Relaxed surfaces of GaAlSe3 (Cc)

Miller indices refer to the conventional cell with roughly a = 11.6 Å, b = 6.7 Å, c = 7.3 Å, beta = 121.2°. A slab's termination, or an adsorbate's site, needn't be the most stable one. Unless it was free, the lattice is the bulk crystal's, which may come from another functional.

A (010) slab (8 Al, 8 Ga and 24 Se atoms), relaxed in r2SCAN+rVV10:
40
Lattice="7.3668 0 0 -1.3905 10.0254 0 0 0 28.7072" pbc="T T F"
Se 5.941 3.515 7.138
Se 5.243 9.949 8.155
Se 3.243 6.598 8.277
Ga 4.993 5.134 8.428
Al 5.404 1.792 8.632
Se 3.551 2.024 10.009
Se 0.52 8.552 10.336
Ga 5.808 9.865 10.432
Al 3.69 6.687 10.596
Se 5.676 5.306 10.752
Ga 3.526 0.09 11.361
Se 0.056 1.976 11.432
Se 2.035 5.211 11.582
Al 0.101 6.638 11.725
Se 4.097 8.722 11.805
Al 0.696 1.6 13.642
Se 2.771 0.326 13.721
Se 4.688 3.579 13.707
Ga 2.679 4.989 13.934
Se -0.667 7.107 13.855
Ga 6.363 4.989 14.773
Se 3.016 7.107 14.852
Se 6.454 0.326 14.986
Se 1.005 3.579 15
Al 4.379 1.6 15.066
Se 0.414 8.722 16.903
Al 3.785 6.638 16.982
Se 5.718 5.211 17.125
Ga 7.21 0.09 17.346
Se 3.74 1.976 17.275
Se 1.993 5.306 17.955
Al 0.007 6.687 18.111
Ga 2.125 9.865 18.275
Se 4.204 8.552 18.371
Se -0.132 2.024 18.698
Al 1.721 1.792 20.075
Ga 1.31 5.134 20.279
Se -0.441 6.598 20.43
Se 1.56 9.949 20.552
Se 2.257 3.515 21.569

A (010) slab (8 Al, 8 Ga and 24 Se atoms), relaxed in r2SCAN+rVV10:
40
Lattice="7.3668 0 0 -1.3905 10.0254 0 0 0 25.354" pbc="T T F"
Se 3.369 0.254 6.885
Se 4.765 3.565 6.864
Se -0.061 6.958 7.03
Ga 1.78 5.701 7.661
Ga 5.823 5.346 7.929
Al 4.999 1.535 8.023
Se 0.94 3.623 8.123
Se 3.712 6.995 8.12
Se 7.126 0.31 8.211
Al 2.028 1.544 8.264
Se 3.727 1.918 10.149
Se 0.589 8.494 10.368
Se 5.902 5.176 10.457
Al 3.945 6.554 10.457
Ga 5.918 9.893 10.557
Ga 2.208 9.938 11.433
Se 2.25 5.193 11.539
Se 0.167 1.964 11.571
Al 0.189 6.483 11.638
Se 4.231 8.587 11.735
Se 4.927 3.574 13.619
Al 0.884 1.47 13.716
Se 2.945 0.18 13.815
Se -0.528 6.977 13.783
Ga 2.903 4.926 13.921
Ga 6.613 4.881 14.797
Se 6.597 0.163 14.897
Al 4.64 1.542 14.897
Se 1.284 3.481 14.986
Se 3.032 6.93 15.205
Se 6.43 5.322 17.143
Al 1.333 6.557 17.09
Se 4.407 1.982 17.234
Se 0.244 8.636 17.231
Al 4.303 6.548 17.331
Ga 6.518 0.333 17.425
Ga 2.476 0.689 17.693
Se 0.634 1.945 18.324
Se 2.674 5.267 18.469
Se 4.07 8.578 18.49

A (110) slab (6 Al, 6 Ga and 18 Se atoms), relaxed in r2SCAN+rVV10 with the first 12 atoms held:
30
Lattice="6.7305 0 0 -3.2706 6.601 0 0 0 29.84" pbc="T T F"
Se 1.641 4.969 11.722
Se 0.427 1.248 12.544
Se -1.797 4.257 13.526
Ga 0.371 5.054 13.832
Se 3.905 0.829 14.4
Ga 1.577 1.54 14.55
Se 1.594 3.795 15.526
Al 3.887 4.597 15.565
Se 0.489 0.287 16.373
Al 4.894 0.985 16.613
Se 5.031 3.314 17.296
Se 0.545 6.194 18.118
Se -2.157 4.519 6.925
Se 1.334 5.888 7.975
Ga 3.63 6.15 8.431
Se 0.532 2.17 8.76
Ga -1.569 3.404 8.902
Al 0.402 6.312 10.03
Se -1.781 5.38 10.387
Se 3.842 2.029 10.672
Al 1.51 2.612 10.928
Se 1.664 2.339 19.415
Ga 3.838 3.362 19.382
Se -2.814 5.739 19.886
Ga 4.997 0.007 20.086
Se 5.004 2.255 21.149
Al 1.92 0.494 21.223
Al 0.523 3.168 21.377
Se 0.472 5.562 21.92
Se 1.366 1.785 23.073

A (201) slab (8 Al, 8 Ga and 24 Se atoms), relaxed in r2SCAN+rVV10 with the first 16 atoms held:
40
Lattice="6.7064 0 0 -3.3532 11.5044 0 0 0 27.4591" pbc="T T F"
Se 0.555 5.368 11.431
Se 2.763 0.46 11.785
Ga 2.922 4.905 11.943
Se 4.03 7.014 12.465
Al -2.723 11.481 12.551
Se -0.555 2.053 13.036
Se 0.591 8.649 13.39
Ga 3.785 1.59 13.548
Se 2.676 3.699 14.069
Al 2.723 8.166 14.156
Se -2.798 10.242 14.641
Se -0.591 5.333 14.995
Ga -0.432 9.779 15.153
Se 4.03 0.383 15.674
Al 3.983 4.851 15.761
Se 2.798 6.927 16.246
Se -2.691 10.414 7.027
Se 4.11 0.654 7.827
Al -0.694 10.462 8.103
Se 2.756 7.185 8.509
Ga 6.278 0.223 8.695
Se 0.688 2.249 9.158
Al 0.853 6.899 9.704
Se -0.594 8.746 9.848
Se 3.951 3.836 10.155
Ga 3.749 8.279 10.368
Al -0.622 3.178 10.825
Se 2.681 10.371 10.846
Se 0.499 1.828 16.847
Ga 0.473 6.327 16.825
Se -0.65 8.562 17.248
Al 2.815 1.667 17.368
Se 3.879 3.723 17.88
Al 0.724 10.141 18.313
Ga -0.423 3.361 18.594
Se 2.925 9.682 18.654
Ga 0.356 0.382 18.915
Se 0.502 5.464 18.996
Se 2.868 0.349 19.4
Se -0.49 1.913 20.456

A (10-1) slab (6 Al, 6 Ga and 18 Se atoms), relaxed in r2SCAN+rVV10 with the first 10 atoms held:
30
Lattice="6.7064 0 0 0 10.1213 0 0 0 23.638" pbc="T T F"
Se 4.03 4.382 10.618
Se 6.029 9.443 10.618
Al 2.723 2.418 11.194
Al 0.63 7.479 11.194
Se 0.591 2.999 11.889
Se 2.763 8.059 11.889
Ga 6.275 0.973 12.422
Ga 3.785 6.034 12.422
Se 3.908 1.318 13.019
Se 6.151 6.378 13.019
Se 2.771 3.921 6.871
Se 0.582 8.982 6.871
Se 6.23 2.443 7.947
Se 3.83 7.503 7.947
Al 3.953 2.353 8.047
Al 6.107 7.414 8.047
Ga 0.441 0.397 8.669
Ga 2.912 5.458 8.669
Se 2.838 0.761 9.426
Se 0.515 5.822 9.426
Se 2.706 4.868 14.236
Se 0.647 9.928 14.236
Al 3.933 2.824 14.958
Al 6.126 7.884 14.958
Ga 0.72 1.738 15.685
Ga 2.633 6.799 15.685
Se 6.003 3.516 15.795
Se 4.056 8.577 15.795
Se 2.73 1.962 16.781
Se 0.623 7.023 16.781
